Relaxed surfaces of Mn3Al10 (P63/mmc)

Miller indices refer to the conventional cell with roughly a = 7.5 Å, c = 7.8 Å. A slab's termination, or an adsorbate's site, needn't be the most stable one. Unless it was free, the lattice is the bulk crystal's, which may come from another functional.

A (21-32) slab (100 Al and 30 Mn atoms), relaxed in r2SCAN:
130
Lattice="10.879 0 0 -0.4903 16.9599 0 0 0 24.2199" pbc="T T F"
Mn 10.42 2.007 6.99
Al 3.731 0.513 7.395
Al 6.248 16.254 7.412
Al 7.565 6.217 7.535
Al -0.223 14.595 7.467
Al 7.98 1.656 7.635
Mn 5.393 11.002 7.632
Al 3.968 3.226 7.691
Al 7.811 10.194 7.733
Al 2.074 5.625 7.836
Al 5.829 8.336 7.85
Mn 9.013 16.604 7.769
Mn 6.633 3.835 7.869
Al 10.311 6.611 7.897
Al 1.655 8.278 7.89
Mn 10.128 9.258 7.943
Al 2.401 14.938 7.964
Al 9.708 12.068 8.136
Al 5.351 13.748 8.053
Al 1.132 0.251 8.18
Al 3.078 12.209 8.157
Al 8.033 14.351 8.218
Al 9.264 4.054 8.473
Al 4.854 5.79 8.55
Mn 5.694 1.421 8.636
Al 1.17 3.101 8.562
Al 0.931 10.666 9.188
Mn 7.306 12.218 9.218
Al 3.69 9.655 9.274
Al 8.128 7.997 9.45
Al 4.453 16.187 9.521
Al 9.961 1.555 9.748
Al 0.852 13.432 9.737
Al 3.234 1.642 9.904
Mn 2.876 4.335 9.852
Al 7.215 16.886 9.859
Al 5.236 3.488 10.004
Mn 6.432 9.935 9.992
Al 4.968 11.954 10.008
Al 9.907 15.76 9.956
Mn 7.565 2.6 10.097
Al -0.077 8.18 10.143
Mn 3.504 14.008 10.077
Al 0.419 5.399 10.233
Al 7.187 5.364 10.172
Al 2.715 7.049 10.167
Al 9.01 10.469 10.29
Al 5.388 7.765 10.499
Al 8.964 13.268 10.699
Al 6.189 14.263 10.686
Al 1.729 15.966 10.665
Mn 2.592 11.648 10.754
Mn 4.716 5.556 11.315
Al 5.566 1.211 11.434
Al 1.131 2.894 11.399
Al 9.206 3.922 11.373
Al 1.873 9.46 11.629
Al 9.128 6.694 11.851
Al 6.895 11.788 11.899
Mn 3.804 3.19 12.03
Al 4.569 10.139 11.962
Al 0.144 11.824 11.967
Mn -0.22 14.55 11.96
Al 2.352 5.223 12.11
Al 7.338 9.02 12.068
Al 2.107 13.703 12.11
Al 8.245 1.426 12.151
Mn 0.901 7.256 12.189
Al 0.135 0.307 12.258
Mn 4.434 12.855 12.26
Al 4.07 15.582 12.253
Al 8.198 15.618 12.321
Al 6.455 3.752 12.368
Al 2.831 0.987 12.591
Al 6.377 6.524 12.847
Al 3.573 7.552 12.82
Al 10.017 9.235 12.786
Mn -0.012 4.89 12.904
Al 8.904 13.143 13.534
Al 6.129 14.138 13.52
Mn 1.622 15.758 13.467
Al 2.485 11.44 13.555
Al 10.195 2.681 13.72
Al 6.083 16.937 13.93
Al 4.285 5.047 13.986
Al 8.396 5.082 14.048
Al 4.781 2.266 14.076
Al 1.99 3.398 14.052
Mn 8.018 7.846 14.123
Mn 0.709 13.398 14.143
Mn 9.151 0.511 14.227
Al 10.348 6.958 14.215
Al 10.125 15.452 14.213
Al 1.471 8.804 14.315
Al 5.186 11.646 14.264
Mn 1.829 6.111 14.368
Al 7.879 10.52 14.361
Al 5.623 8.891 14.471
Al 3.362 13.974 14.484
Al -0.239 11.219 14.698
Al 7.455 2.449 14.77
Al 1.015 0.791 14.946
Mn 7.787 15.189 15.002
Al 3.283 16.74 15.032
Mn 9.889 9.025 15.583
Al 10.73 4.656 15.669
Al 6.32 6.392 15.747
Al 3.534 7.345 15.657
Al 3.573 10.194 16.04
Al 7.06 13.055 16.001
Al 1.136 15.197 16.063
Al 5.385 15.338 16.084
Al 9.742 13.658 16.167
Mn 5.456 1.189 16.277
Al 3.05 2.169 16.33
Al 5.273 3.835 16.323
Al 1.813 12.468 16.257
Al 9.754 2.11 16.37
Al 2.63 4.822 16.384
Mn 8.951 6.611 16.351
Al 7.773 0.252 16.487
Al 0.736 7.219 16.529
Mn 6.081 10.802 16.451
Al 7.604 8.79 16.584
Mn 9.7 16.404 16.588
Al 8.018 4.23 16.684
Al 0.973 9.933 16.824
Al 8.846 11.151 16.807
Al 4.437 12.811 16.753
Mn 5.164 8.439 17.229

A (20-21) slab (80 Al and 24 Mn atoms, net moment 2.4 μB), relaxed in r2SCAN with the first 39 atoms held:
104
Lattice="7.5173 0 0 3.7586 17.0221 0 0 0 26.0345" pbc="T T F"
Al 7.517 3.172 10.853
Al 1.457 5.744 11.08
Al 6.06 5.744 11.08
Al 3.759 9.885 11.356
Mn 3.759 7.177 11.458
Al 6.118 11.365 11.622
Al 8.916 11.365 11.622
Al 7.517 13.975 11.756
Al 1.457 1.094 12.032
Al 6.06 1.094 12.032
Al 3.759 4.776 12.117
Al 6.06 8.458 12.203
Al 8.974 8.458 12.203
Al 3.759 12.6 12.479
Al 5.158 15.21 12.613
Al 9.877 15.21 12.613
Mn 3.759 2.376 12.777
Al 7.517 16.69 12.879
Al 1.457 3.809 13.155
Al 6.06 3.809 13.155
Al 7.517 6.381 13.382
Mn 2.436 6.301 13.575
Mn 5.081 6.301 13.575
Al 3.759 8.409 13.621
Mn 2.436 10.518 13.668
Mn 5.081 10.518 13.668
Al 7.517 10.438 13.861
Al 6.06 13.01 14.087
Al 8.974 13.01 14.087
Al 7.517 0.129 14.363
Mn 3.759 14.443 14.466
Al 2.36 1.609 14.629
Al 5.158 1.609 14.629
Al 3.759 4.219 14.763
Al 6.06 8.36 15.039
Al 8.974 8.36 15.039
Al 3.759 12.043 15.125
Al 6.06 15.725 15.211
Al 8.974 15.725 15.211
Al 2.41 6.358 7.312
Al 5.107 6.358 7.312
Al 3.759 8.815 7.341
Al 7.517 10.837 7.329
Mn 6.234 8.672 7.486
Mn 8.801 8.672 7.486
Mn 6.195 13.013 7.557
Mn 8.84 13.013 7.557
Al 3.759 13.054 7.834
Al 5.139 15.476 8.149
Al 9.896 15.476 8.149
Mn 7.517 16.97 8.292
Al 3.759 2.62 8.385
Al 1.372 4.191 8.537
Al 6.145 4.191 8.537
Al 7.517 6.696 8.653
Al 5.213 10.838 8.878
Al 9.822 10.838 8.878
Al 7.517 14.532 9.075
Al 1.419 1.218 9.167
Al 6.099 1.218 9.167
Al 3.759 5.345 9.507
Al 2.37 7.984 9.63
Al 5.147 7.984 9.63
Mn 7.517 12.099 9.733
Al 7.517 9.456 9.806
Al 5.214 13.538 10.16
Al 9.821 13.538 10.16
Al 3.759 16.157 10.403
Al 3.759 1.138 10.597
Mn 2.448 3.268 10.638
Mn 5.069 3.268 10.638
Mn 6.211 16.046 10.585
Mn 8.824 16.046 10.585
Al 7.517 2.848 15.585
Al 1.385 5.426 15.613
Al 6.132 5.426 15.613
Mn 3.759 9.629 15.818
Al 3.759 6.947 15.881
Al 6.032 11.058 16.141
Al 9.002 11.058 16.141
Mn 5.1 13.564 16.54
Mn 9.935 13.564 16.54
Al 7.517 13.664 16.474
Al 3.759 15.678 16.62
Mn 1.302 0.802 16.742
Mn 6.215 0.802 16.742
Al 3.759 0.81 17.024
Al 2.318 3.276 17.164
Al 5.2 3.276 17.164
Al 7.517 7.355 17.4
Mn 7.517 4.798 17.652
Al 3.759 11.481 17.748
Al 2.352 8.793 17.762
Al 5.165 8.793 17.762
Al 6.106 15.602 18.008
Al 8.928 15.602 18.008
Al 2.376 5.999 18.108
Al 5.141 5.999 18.108
Al 7.517 10.059 18.214
Al 7.517 2.379 18.31
Al 6.165 12.533 18.61
Al 8.869 12.533 18.61
Al 3.759 14.073 18.84
Mn 3.759 16.788 18.969

A (30-31) slab (100 Al and 30 Mn atoms, net moment 0.2 μB), relaxed in r2SCAN with the first 44 atoms held:
130
Lattice="7.5173 0 0 3.7586 24.4738 0 0 0 24.372" pbc="T T F"
Al 3.759 9.328 10.289
Al 7.517 11.371 10.278
Al 3.759 13.414 10.266
Al 2.302 6.748 10.381
Al 5.216 6.748 10.381
Mn 7.517 17.463 10.374
Al 2.36 1.103 10.533
Al 5.158 1.103 10.533
Mn 6.195 9.273 10.491
Mn 8.84 9.273 10.491
Al 7.517 2.604 10.616
Al 7.517 22.97 10.721
Al 5.216 18.826 10.956
Al 9.819 18.826 10.956
Al 7.517 15.161 11.324
Al 2.302 11.497 11.691
Al 5.216 11.497 11.691
Al 7.517 7.353 11.926
Al 3.759 3.245 12.032
Al 1.399 4.746 12.114
Al 6.118 4.746 12.114
Mn 6.195 21.05 12.156
Mn 8.84 21.05 12.156
Mn 7.517 12.86 12.273
Al 5.216 23.575 12.267
Al 9.819 23.575 12.267
Al 3.759 16.909 12.381
Al 7.517 18.952 12.37
Al 3.759 20.994 12.358
Mn 3.759 0.57 12.466
Al 2.302 14.329 12.473
Al 5.216 14.329 12.473
Al 2.36 8.684 12.625
Al 5.158 8.684 12.625
Mn 6.195 16.853 12.583
Mn 8.84 16.853 12.583
Al 7.517 10.185 12.708
Al 3.759 6.077 12.813
Al 1.457 1.933 13.048
Al 6.06 1.933 13.048
Al 7.517 22.742 13.416
Al 5.216 19.077 13.783
Al 9.819 19.077 13.783
Al 7.517 14.934 14.018
Al 3.759 24.393 7.034
Al 6.136 20.789 7.632
Al 8.899 20.789 7.632
Al 7.518 3.687 7.918
Mn 1.32 5.875 7.875
Mn 6.197 5.875 7.875
Al 7.517 12.688 7.906
Al 2.415 14.238 7.939
Al 5.103 14.238 7.939
Mn 3.759 22.036 7.93
Al 3.759 16.742 8.034
Al 2.378 8.404 8.129
Al 5.139 8.404 8.128
Mn 7.517 9.946 8.085
Al 3.759 1.607 8.153
Al 3.759 5.965 8.153
Al 6.068 23.606 8.223
Al 8.966 23.606 8.222
Al 6.115 18.054 8.326
Al 8.919 18.055 8.326
Mn 1.278 1.595 8.405
Mn 6.24 1.595 8.405
Al 3.758 19.527 8.497
Al 7.517 15.406 8.652
Al 2.348 11.303 8.845
Al 5.169 11.303 8.845
Al 7.517 7.597 9.167
Al 2.303 3.874 9.448
Al 5.215 3.874 9.448
Al 3.759 24.203 9.801
Al 7.517 20.125 9.96
Al 5.146 21.662 10.029
Al 9.888 21.662 10.029
Mn 7.518 5.253 10.134
Mn 6.186 13.483 10.096
Mn 8.849 13.483 10.096
Al 5.243 16.014 10.205
Al 9.791 16.014 10.205
Al 3.758 10.825 14.194
Al 6.134 12.333 14.206
Al 8.9 12.333 14.206
Mn 2.453 4.159 14.257
Mn 5.064 4.159 14.256
Al 1.46 6.721 14.346
Al 6.057 6.72 14.346
Al 7.517 4.08 14.42
Mn 7.518 20.42 14.407
Al 3.758 2.046 14.474
Al 5.244 21.872 14.542
Al 9.791 21.872 14.543
Al 7.517 0.026 14.558
Mn 3.758 8.204 14.608
Al 5.143 16.255 14.705
Al 9.891 16.255 14.704
Mn 6.186 24.413 14.669
Mn 8.848 24.413 14.669
Al 7.517 17.762 14.792
Al 3.759 13.707 14.939
Al 6.059 9.586 15.301
Al 8.975 9.586 15.3
Al 3.758 5.855 15.566
Al 1.415 2.14 15.905
Al 6.102 2.14 15.905
Al 7.517 22.477 16.09
Al 3.759 18.288 16.286
Mn 2.474 11.924 16.411
Mn 5.043 11.924 16.411
Al 6.112 14.326 16.444
Al 8.923 14.326 16.443
Al 6.107 19.784 16.424
Al 8.928 19.785 16.424
Al 1.373 5.044 16.584
Al 6.144 5.044 16.585
Al 7.517 7.494 16.587
Al 7.517 11.862 16.593
Mn 3.759 3.494 16.651
Al 3.759 21.105 16.712
Al 3.758 0.746 16.845
Al 3.758 9.783 16.824
Mn 3.759 15.698 16.816
Al 5.107 23.609 16.822
Al 9.927 23.609 16.822
Mn 2.438 7.577 16.86
Mn 5.079 7.577 16.86
Al 6.127 17.06 17.124
Al 8.908 17.06 17.123

A (30-31) slab (100 Al and 30 Mn atoms, net moment 1.5 μB), relaxed in r2SCAN with the first 51 atoms held:
130
Lattice="7.5173 0 0 3.7586 24.4738 0 0 0 24.5042" pbc="T T F"
Al 1.457 1.933 10.354
Al 6.06 1.933 10.354
Al 7.517 22.742 10.721
Al 5.216 19.077 11.089
Al 9.819 19.077 11.089
Al 7.517 14.934 11.324
Al 3.759 10.825 11.429
Al 6.118 12.327 11.512
Al 8.916 12.327 11.512
Mn 2.436 4.157 11.554
Mn 5.081 4.157 11.554
Al 1.457 6.682 11.664
Al 6.06 6.682 11.664
Mn 7.517 20.441 11.671
Al 7.517 0.016 11.779
Al 3.759 2.059 11.767
Al 7.517 4.101 11.756
Mn 3.759 8.15 11.864
Al 5.216 21.909 11.87
Al 9.819 21.909 11.87
Al 5.158 16.264 12.023
Al 9.877 16.264 12.023
Mn 6.195 24.434 11.98
Mn 8.84 24.434 11.98
Al 7.517 17.766 12.105
Al 3.759 13.657 12.211
Al 6.06 9.514 12.446
Al 8.974 9.514 12.446
Al 3.759 5.849 12.813
Al 1.457 2.184 13.18
Al 6.06 2.184 13.18
Al 7.517 22.514 13.416
Al 3.759 18.406 13.521
Mn 2.436 11.738 13.646
Mn 5.081 11.738 13.646
Al 6.118 19.907 13.603
Al 8.916 19.907 13.603
Mn 3.759 3.548 13.763
Al 7.517 11.682 13.847
Al 6.06 14.262 13.756
Al 8.974 14.262 13.756
Al 7.517 7.597 13.871
Al 3.759 9.639 13.859
Al 1.457 5.016 13.962
Al 6.06 5.016 13.962
Mn 3.759 15.731 13.956
Mn 2.436 7.541 14.072
Mn 5.081 7.541 14.072
Al 5.158 23.845 14.115
Al 9.877 23.845 14.115
Al 3.759 0.872 14.197
Mn 7.517 5.631 7.284
Al 7.517 11.241 7.294
Mn 6.199 13.449 7.271
Mn 8.836 13.449 7.271
Al 7.517 20.256 7.29
Al 5.112 21.857 7.312
Al 9.922 21.857 7.312
Al 3.759 24.338 7.385
Al 3.759 13.536 7.549
Al 5.135 15.979 7.547
Al 9.9 15.979 7.547
Mn 7.517 17.513 7.491
Al 3.759 9.233 7.566
Al 2.329 1.17 7.751
Al 5.188 1.17 7.751
Al 2.38 6.761 7.805
Al 5.137 6.761 7.805
Mn 6.238 9.111 7.752
Mn 8.797 9.111 7.752
Al 7.517 2.67 8.013
Al 7.517 23.002 8.052
Al 5.173 18.867 8.231
Al 9.862 18.867 8.231
Al 7.517 15.161 8.58
Al 2.298 11.449 8.834
Al 5.22 11.449 8.834
Al 1.4 4.746 9.34
Al 6.117 4.746 9.34
Al 7.517 7.377 9.315
Al 3.759 3.209 9.406
Mn 7.517 12.817 9.528
Mn 6.187 21.066 9.468
Mn 8.848 21.066 9.468
Al 3.759 20.981 9.577
Al 5.242 23.609 9.595
Al 9.793 23.609 9.595
Mn 3.759 0.581 9.746
Al 3.759 16.928 9.71
Al 7.517 18.963 9.662
Al 2.295 14.299 9.791
Al 5.222 14.299 9.791
Al 2.381 8.703 9.943
Al 5.136 8.703 9.943
Al 7.517 10.219 9.947
Mn 6.212 16.853 9.891
Mn 8.822 16.853 9.891
Al 3.759 6.079 10.138
Al 3.759 21.265 14.331
Al 6.041 17.117 14.493
Al 8.994 17.117 14.493
Al 3.759 13.413 14.967
Al 6.113 9.718 15.298
Al 8.921 9.718 15.298
Al 3.759 5.606 15.486
Al 7.517 1.475 15.646
Mn 5.056 19.379 15.719
Mn 9.979 19.379 15.719
Al 2.353 2.953 15.81
Al 5.164 2.953 15.81
Al 6.062 21.874 15.909
Al 8.972 21.874 15.909
Al 6.154 12.631 16.006
Al 8.88 12.631 16.006
Al 7.517 4.262 16.146
Mn 3.759 11.068 16.071
Al 7.517 15.16 16.092
Al 7.517 19.474 16.066
Al 1.338 6.773 16.224
Al 6.179 6.773 16.224
Al 3.759 8.34 16.245
Mn 2.436 15.148 16.234
Mn 5.081 15.148 16.234
Al 3.759 17.314 16.227
Mn 3.759 23.428 16.203
Al 2.374 0.219 16.52
Al 5.143 0.219 16.52
Al 3.759 21.037 17.067
Al 6.201 17.394 17.163
Al 8.833 17.394 17.163
